Relaxed structures: P63/m Si3N4(10-10) on Pnma GdScO3(001)

2 cells of Si3N4(10-10) on 1 of GdScO3(001), with [0001] along [100]; the film is strained by +4.1% and −1.1% in the plane and −1.4% along its normal. The learned potential PET-MAD placed the film on the substrate, for up to three pairs of terminations. DFT then relaxed up to 6 Å on each side of the interface, with the rest of the substrate held and the rest of the film rigid, and the same atoms of each slab alone.

The strained slab of P63/m Si3N4(10-10) alone (48 N and 36 Si atoms), relaxed in r2SCAN+rVV10:
84
Lattice="5.7402 0 0 0 7.9097 0 0 0 30.72" pbc="T T F"
N 2.651 6.892 6.651
N 5.522 6.892 6.651
N 2.652 1.905 6.825
N 5.522 1.905 6.825
Si 1.217 2.761 6.885
Si 4.087 2.761 6.885
N 1.216 4.406 6.921
N 4.087 4.406 6.921
Si 2.651 5.412 7.313
Si 5.522 5.412 7.313
Si 2.651 0.226 7.693
Si 5.522 0.226 7.693
N 1.217 0.47 8.662
N 4.086 0.47 8.662
N 2.651 5.413 9.077
N 5.521 5.413 9.077
Si 1.216 5.45 10.029
Si 4.087 5.451 10.029
Si 1.216 0.592 10.393
Si 4.086 0.592 10.393
N 2.651 1.475 10.83
N 5.521 1.475 10.83
N 1.217 3.961 10.962
N 4.087 3.961 10.962
N 1.216 6.876 11.053
N 4.085 6.876 11.053
Si 2.652 3.112 11.452
Si 5.522 3.112 11.452
Si 1.213 6.681 12.783
Si 4.083 6.681 12.783
N 2.651 2.918 13.174
N 5.521 2.918 13.174
N 2.648 5.828 13.273
N 5.519 5.828 13.273
N 1.212 0.413 13.408
N 4.082 0.413 13.408
Si 2.647 1.298 13.839
Si 5.518 1.298 13.839
Si 2.65 4.333 14.203
Si 5.52 4.333 14.203
N 1.215 4.34 15.158
N 4.085 4.34 15.158
N 2.648 1.495 15.561
N 5.518 1.495 15.561
Si 1.214 1.506 16.517
Si 4.084 1.506 16.517
Si 1.216 4.54 16.879
Si 4.086 4.54 16.879
N 2.651 5.428 17.307
N 5.521 5.428 17.307
N 1.217 0.012 17.45
N 4.087 0.012 17.45
N 1.213 2.922 17.546
N 4.083 2.922 17.546
Si 2.652 7.066 17.938
Si 5.522 7.066 17.938
Si 1.213 2.726 19.269
Si 4.083 2.726 19.269
N 2.65 6.872 19.667
N 5.52 6.872 19.667
N 2.649 1.882 19.768
N 5.519 1.882 19.768
N 1.214 4.366 19.885
N 4.084 4.366 19.885
Si 2.649 5.246 20.314
Si 5.519 5.246 20.314
Si 2.647 0.386 20.686
Si 5.517 0.386 20.686
N 1.212 0.42 21.642
N 4.082 0.42 21.642
N 2.648 5.379 22.045
N 5.519 5.379 22.045
Si 1.213 5.584 23.007
Si 4.083 5.584 23.007
Si 1.212 0.417 23.399
Si 4.082 0.417 23.399
N 2.647 1.408 23.808
N 5.517 1.408 23.808
Si 2.649 3.051 23.843
Si 5.519 3.051 23.843
N 1.213 3.902 23.856
N 4.084 3.902 23.856
N 1.209 6.833 24.065
N 4.079 6.833 24.065
